Relaxed structures: GaSb/In0.375Ga0.625Sb on In0.375Ga0.625Sb(110)

Each layer is strained to the substrate's lattice, and an alloy is one quasirandom cell.

Bulk GaSb, strained in its (110) plane (GaSb), relaxed in r2SCAN+rVV10:
{"group": "Imm2", "cell": {"a": 4.265, "b": 4.431, "c": 6.266}, "sites": [["Ga", "2b", 0, 0.5, 0.2524], ["Sb", "2a", 0, 0, 0.4976]]}

A superlattice of the two layers (52 Ga, 12 In and 64 Sb atoms), relaxed in r2SCAN:
128
Lattice="8.8615 0 0 0 12.532 0 0 0 34.7765" pbc="T T T"
Sb 6.644 4.724 0.99
Ga 4.446 6.291 1.044
Sb 2.22 11.001 1.016
Ga 8.843 12.512 1.04
Sb 2.212 4.807 1.133
Ga 8.841 6.296 1.076
Sb 6.639 10.978 1.061
Ga 4.445 12.511 1.051
Ga 6.647 3.145 3.147
Sb 0.001 1.605 3.156
Sb 4.428 1.613 3.159
Ga 2.212 3.15 3.203
Sb 4.438 7.873 3.18
Sb 8.852 7.87 3.21
Ga 2.213 9.402 3.158
Ga 6.646 9.4 3.198
Ga 0.001 0.014 5.295
Ga 4.429 0.016 5.299
Sb 2.215 4.73 5.338
Sb 6.646 4.73 5.298
Ga 0 6.266 5.328
Ga 4.43 6.267 5.306
Sb 2.216 11.004 5.295
Sb 6.645 11.015 5.312
Sb 0.002 1.601 7.434
Sb 4.43 1.599 7.447
Ga 6.645 3.136 7.441
Sb 4.433 7.872 7.431
Sb 8.86 7.874 7.445
Ga 2.217 9.41 7.438
Ga 6.645 9.413 7.443
Ga 2.217 3.135 7.461
Ga 0 0.006 9.566
Ga 4.432 0.007 9.587
Sb 2.217 4.743 9.577
Sb 6.646 4.736 9.58
Ga 4.433 6.277 9.562
Ga 8.861 6.275 9.569
Sb 2.216 11 9.584
Sb 6.647 11.001 9.583
Sb 0.003 1.61 11.691
Sb 4.43 1.614 11.72
Ga 2.215 3.148 11.703
Ga 6.648 3.147 11.728
Sb 4.434 7.869 11.694
Sb 8.861 7.862 11.702
Ga 2.215 9.402 11.724
Ga 6.649 9.405 11.717
Ga 0.003 0.011 13.814
Ga 4.429 0.011 13.85
Sb 2.223 4.735 13.835
Ga 0.002 6.27 13.833
Ga 4.431 6.265 13.814
Sb 6.646 11.027 13.836
Sb 6.641 4.734 13.882
Sb 2.217 11.014 13.857
Sb 0.003 1.621 15.92
Ga 2.234 3.101 15.932
Sb 4.438 7.898 15.902
Sb 8.856 7.932 15.905
Ga 6.63 9.419 15.948
Sb 4.431 1.549 16.022
Ga 6.631 3.099 16.003
Ga 2.234 9.421 15.995
Sb 2.213 4.612 18.083
In 4.454 6.27 18.194
In 8.835 6.273 18.165
Sb 2.313 10.898 18.222
Sb 6.557 10.875 18.173
Ga 4.452 12.487 18.181
In 8.851 12.496 18.197
Sb 6.646 4.522 18.252
Sb 4.516 1.407 20.421
In 2.252 3.06 20.4
Sb 8.858 7.995 20.377
Ga 6.615 9.432 20.414
Sb 8.774 1.522 20.531
Ga 6.606 3.045 20.473
Sb 4.443 7.887 20.499
Ga 2.252 9.434 20.457
Sb 6.54 4.622 22.634
Sb 2.317 4.799 22.58
Ga 4.473 6.303 22.623
In 8.815 6.296 22.602
Sb 6.646 10.931 22.616
Sb 2.216 10.986 22.636
Ga 4.462 12.448 22.626
Ga 8.829 12.458 22.634
Sb 8.774 1.52 24.739
Sb 4.447 7.883 24.749
Sb 4.513 1.415 24.827
Ga 6.608 3.048 24.802
In 2.248 3.07 24.768
Sb 8.852 7.984 24.832
Ga 2.249 9.422 24.808
Ga 6.618 9.417 24.802
Sb 6.64 4.499 27.044
Sb 2.208 4.67 27.041
Sb 6.555 10.847 27.042
Sb 2.316 10.891 27.042
Ga 4.464 12.448 27.036
In 4.472 6.281 27.065
In 8.809 6.286 27.056
In 8.84 12.471 27.062
Sb 4.514 1.401 29.251
Ga 6.605 3.042 29.28
In 2.251 3.057 29.305
Sb 8.852 7.999 29.271
Ga 2.251 9.432 29.282
Ga 6.616 9.426 29.287
Sb 8.772 1.515 29.391
Sb 4.447 7.89 29.377
Sb 6.547 4.626 31.435
Sb 2.315 4.802 31.477
Ga 4.475 6.311 31.51
In 8.816 6.301 31.491
Sb 6.646 10.921 31.483
Sb 2.213 10.979 31.464
Ga 4.463 12.453 31.468
Ga 8.825 12.463 31.51
Sb 4.514 1.474 33.635
Sb 8.77 1.507 33.646
Ga 6.623 3.101 33.626
Ga 2.232 9.419 33.641
In 2.227 3.103 33.685
Sb 4.44 7.864 33.671
Ga 6.632 9.414 33.684
Sb 8.857 7.933 33.765
